Relaxed structures: P63/mmc Hf(10-10) on Fm-3m Na2Te(110)

7 cells of Hf(10-10) on 3 of Na2Te(110), with [0001] along [1-10]; the film is strained by +1.7% and −2.7% in the plane and +0.8% along its normal. The learned potential PET-MAD placed the film on the substrate, for up to three pairs of terminations. DFT then relaxed up to 6 Å on each side of the interface, with the rest of the substrate held and the rest of the film rigid, and the same atoms of each slab alone.

The interface (Hf70Na48Te24), relaxed in r2SCAN+rVV10:
142
Lattice="5.1078 0 0 0 21.6704 0 0 0 46.08" pbc="T T F"
Te 2.564 3.611 6.909
Te 2.564 10.834 6.909
Te 2.564 18.058 6.909
Na 0.009 1.986 6.972
Na 0.009 5.235 6.976
Na 0.009 9.209 6.972
Na 0.009 12.459 6.976
Na 0.009 16.433 6.972
Na 0.009 19.682 6.976
Te 5.107 0.002 9.35
Te 5.107 7.226 9.35
Te 5.107 14.449 9.35
Na 2.555 1.823 9.417
Na 2.553 5.401 9.414
Na 2.555 9.046 9.417
Na 2.553 12.624 9.414
Na 2.555 16.27 9.417
Na 2.553 19.847 9.414
Na 0 1.806 11.958
Te 2.554 3.612 11.958
Na 0 5.418 11.958
Na 0 9.029 11.958
Te 2.554 10.835 11.958
Na 0 12.641 11.958
Na 0 16.253 11.958
Te 2.554 18.059 11.958
Na 0 19.864 11.958
Te 0 0 14.512
Na 2.554 1.806 14.512
Na 2.554 5.418 14.512
Te 0 7.224 14.512
Na 2.554 9.029 14.512
Na 2.554 12.641 14.512
Te 0 14.447 14.512
Na 2.554 16.253 14.512
Na 2.554 19.864 14.512
Na 0 1.806 17.066
Te 2.554 3.612 17.066
Na 0 5.418 17.066
Na 0 9.029 17.066
Te 2.554 10.835 17.066
Na 0 12.641 17.066
Na 0 16.253 17.066
Te 2.554 18.059 17.066
Na 0 19.864 17.066
Te 0 0 19.619
Na 2.554 1.806 19.619
Na 2.554 5.418 19.619
Te 0 7.224 19.619
Na 2.554 9.029 19.619
Na 2.554 12.641 19.619
Te 0 14.447 19.619
Na 2.554 16.253 19.619
Na 2.554 19.864 19.619
Na 5.106 1.982 22.015
Na 5.106 12.48 22.027
Te 2.552 3.696 22.135
Na 5.106 9.025 22.149
Te 2.552 10.763 22.131
Na 5.106 5.438 22.16
Na 5.105 16.228 22.226
Na 5.105 19.89 22.218
Te 2.551 18.06 22.279
Te 5.102 0.388 24.58
Te 5.103 14.061 24.608
Te 5.104 7.245 24.716
Na 2.548 2.117 24.837
Na 2.549 12.338 24.834
Na 2.55 5.336 24.857
Na 2.55 9.135 24.853
Na 2.549 16.194 24.919
Na 2.549 19.95 24.914
Hf 5.102 2.588 27.228
Hf 5.103 5.621 27.229
Hf 5.103 8.893 27.225
Hf 5.103 11.928 27.221
Hf 5.102 15.1 27.268
Hf 5.101 18.095 27.317
Hf 5.101 21.099 27.261
Hf 2.548 4.115 28.131
Hf 2.549 10.402 28.128
Hf 2.547 7.258 28.21
Hf 2.548 13.503 28.248
Hf 2.548 16.572 28.24
Hf 2.548 19.623 28.245
Hf 2.549 1.017 28.253
Hf 5.102 1.058 29.934
Hf 5.102 4.144 29.9
Hf 5.101 7.259 29.878
Hf 5.102 10.374 29.897
Hf 5.101 13.461 29.927
Hf 5.102 16.551 29.977
Hf 5.101 19.641 29.977
Hf 2.548 2.618 30.926
Hf 2.547 5.708 30.905
Hf 2.547 8.812 30.904
Hf 2.547 11.902 30.924
Hf 2.547 14.997 30.954
Hf 2.547 18.095 30.958
Hf 2.548 21.194 30.958
Hf 5.102 2.616 32.722
Hf 5.102 5.712 32.722
Hf 5.102 8.807 32.722
Hf 5.102 11.903 32.722
Hf 5.102 14.999 32.722
Hf 5.102 18.095 32.722
Hf 5.102 21.19 32.722
Hf 2.547 1.069 33.706
Hf 2.547 4.165 33.706
Hf 2.547 7.261 33.706
Hf 2.547 10.357 33.706
Hf 2.547 13.452 33.706
Hf 2.547 16.548 33.706
Hf 2.547 19.644 33.706
Hf 5.097 1.068 35.491
Hf 5.097 4.164 35.491
Hf 5.097 7.26 35.491
Hf 5.097 10.356 35.491
Hf 5.097 13.452 35.491
Hf 5.097 16.547 35.491
Hf 5.097 19.643 35.491
Hf 2.55 2.617 36.496
Hf 2.55 5.713 36.496
Hf 2.55 8.808 36.496
Hf 2.55 11.904 36.496
Hf 2.55 15 36.496
Hf 2.55 18.096 36.496
Hf 2.55 21.192 36.496
Hf 5.103 2.611 38.245
Hf 5.103 5.707 38.245
Hf 5.103 8.803 38.245
Hf 5.103 11.898 38.245
Hf 5.103 14.994 38.245
Hf 5.103 18.09 38.245
Hf 5.103 21.186 38.245
Hf 2.548 1.065 39.167
Hf 2.548 4.161 39.167
Hf 2.548 7.256 39.167
Hf 2.548 10.352 39.167
Hf 2.548 13.448 39.167
Hf 2.548 16.544 39.167
Hf 2.548 19.64 39.167

The strained slab of P63/mmc Hf(10-10) alone (Hf70), relaxed in r2SCAN+rVV10:
70
Lattice="5.1078 0 0 0 21.6704 0 0 0 25.6" pbc="T T F"
Hf 5.1 2.616 6.873
Hf 5.1 5.709 6.873
Hf 5.099 8.807 6.873
Hf 5.099 11.901 6.873
Hf 5.1 14.998 6.873
Hf 5.1 18.094 6.873
Hf 5.1 21.189 6.873
Hf 2.547 1.067 7.791
Hf 2.547 4.163 7.79
Hf 2.547 7.258 7.791
Hf 2.548 10.354 7.79
Hf 2.547 13.449 7.791
Hf 2.547 16.546 7.79
Hf 2.547 19.641 7.79
Hf 5.1 1.067 9.522
Hf 5.101 4.162 9.522
Hf 5.1 7.258 9.522
Hf 5.102 10.354 9.523
Hf 5.1 13.449 9.522
Hf 5.101 16.546 9.522
Hf 5.101 19.641 9.522
Hf 2.546 2.615 10.528
Hf 2.546 5.711 10.528
Hf 2.546 8.806 10.528
Hf 2.547 11.902 10.528
Hf 2.546 14.998 10.528
Hf 2.546 18.094 10.528
Hf 2.546 21.19 10.528
Hf 5.101 2.614 12.316
Hf 5.101 5.709 12.316
Hf 5.101 8.805 12.316
Hf 5.101 11.901 12.316
Hf 5.101 14.997 12.316
Hf 5.101 18.093 12.316
Hf 5.101 21.188 12.316
Hf 2.547 1.067 13.3
Hf 2.547 4.163 13.3
Hf 2.547 7.259 13.3
Hf 2.547 10.355 13.3
Hf 2.547 13.45 13.3
Hf 2.547 16.546 13.3
Hf 2.547 19.642 13.3
Hf 5.097 1.066 15.085
Hf 5.097 4.162 15.085
Hf 5.097 7.258 15.085
Hf 5.097 10.354 15.085
Hf 5.097 13.449 15.085
Hf 5.097 16.545 15.085
Hf 5.097 19.641 15.085
Hf 2.55 2.615 16.09
Hf 2.55 5.711 16.09
Hf 2.55 8.806 16.09
Hf 2.55 11.902 16.09
Hf 2.55 14.998 16.09
Hf 2.55 18.094 16.09
Hf 2.55 21.189 16.09
Hf 5.103 2.609 17.839
Hf 5.103 5.705 17.839
Hf 5.103 8.801 17.839
Hf 5.103 11.896 17.839
Hf 5.103 14.992 17.839
Hf 5.103 18.088 17.839
Hf 5.103 21.184 17.839
Hf 2.548 1.063 18.761
Hf 2.548 4.159 18.761
Hf 2.548 7.254 18.761
Hf 2.548 10.35 18.761
Hf 2.548 13.446 18.761
Hf 2.548 16.542 18.761
Hf 2.548 19.637 18.761
